Relaxed crystal structures

RhAs3 (Im-3), relaxed in PBE:
{"group": "Im-3", "cell": {"a": 8.565}, "sites": [["Rh", "8c", 0.25, 0.25, 0.25], ["As", "24g", 0, 0.1466, 0.3484]]}

RhAs2 (P21/c), relaxed in PBE:
{"group": "P2_1/c", "cell": {"a": 6.131, "b": 6.15, "c": 6.224, "beta": 114.24}, "sites": [["Rh", "4e", 0.2724, 0.0006, 0.2898], ["As", "4e", 0.3387, 0.3702, 0.1827], ["As", "4e", 0.1562, 0.6287, 0.3706]]}

Rh12As7 (P-6), relaxed in PBE:
{"group": "P-6", "cell": {"a": 9.383, "c": 3.691}, "sites": [["As", "1a", 0, 0, 0], ["As", "3j", 0.2853, 0.4435, 0], ["As", "3k", 0.7156, 0.5533, 0.5], ["Rh", "3j", 0.5127, 0.3798, 0], ["Rh", "3k", 0.4838, 0.6219, 0.5], ["Rh", "3j", 0.2573, 0.0104, 0], ["Rh", "3k", 0.7804, 0.9964, 0.5]]}

Rh2As (Pnma), relaxed in PBE:
{"group": "Pnma", "cell": {"a": 5.927, "b": 3.98, "c": 7.448}, "sites": [["Rh", "4c", 0.8544, 0.25, 0.0709], ["Rh", "4c", 0.9676, 0.25, 0.6736], ["As", "4c", 0.2618, 0.25, 0.1145]]}

Rh3As2 (P-4m2), relaxed in PBE:
{"group": "P-4m2", "cell": {"a": 3.488, "c": 6.484}, "sites": [["Rh", "1a", 0, 0, 0], ["Rh", "2g", 0, 0.5, 0.6326], ["As", "2g", 0, 0.5, 0.2556]]}

Rh2As3 (Pbcn), relaxed in PBE:
{"group": "Pbcn", "cell": {"a": 8.921, "b": 6.375, "c": 6.249}, "sites": [["Rh", "8d", 0.0975, 0.2617, 0.0752], ["As", "8d", 0.1722, 0.3923, 0.4323], ["As", "4c", 0, 0.9281, 0.25]]}

RhAs2 (Pa-3), relaxed in PBE:
{"group": "Pa-3", "cell": {"a": 5.993}, "sites": [["Rh", "4a", 0, 0, 0], ["As", "8c", 0.3815, 0.3815, 0.3815]]}

RhAs (P213), relaxed in PBE:
{"group": "P2_13", "cell": {"a": 4.991}, "sites": [["Rh", "4a", 0.1762, 0.1762, 0.1762], ["As", "4a", 0.8189, 0.8189, 0.8189]]}
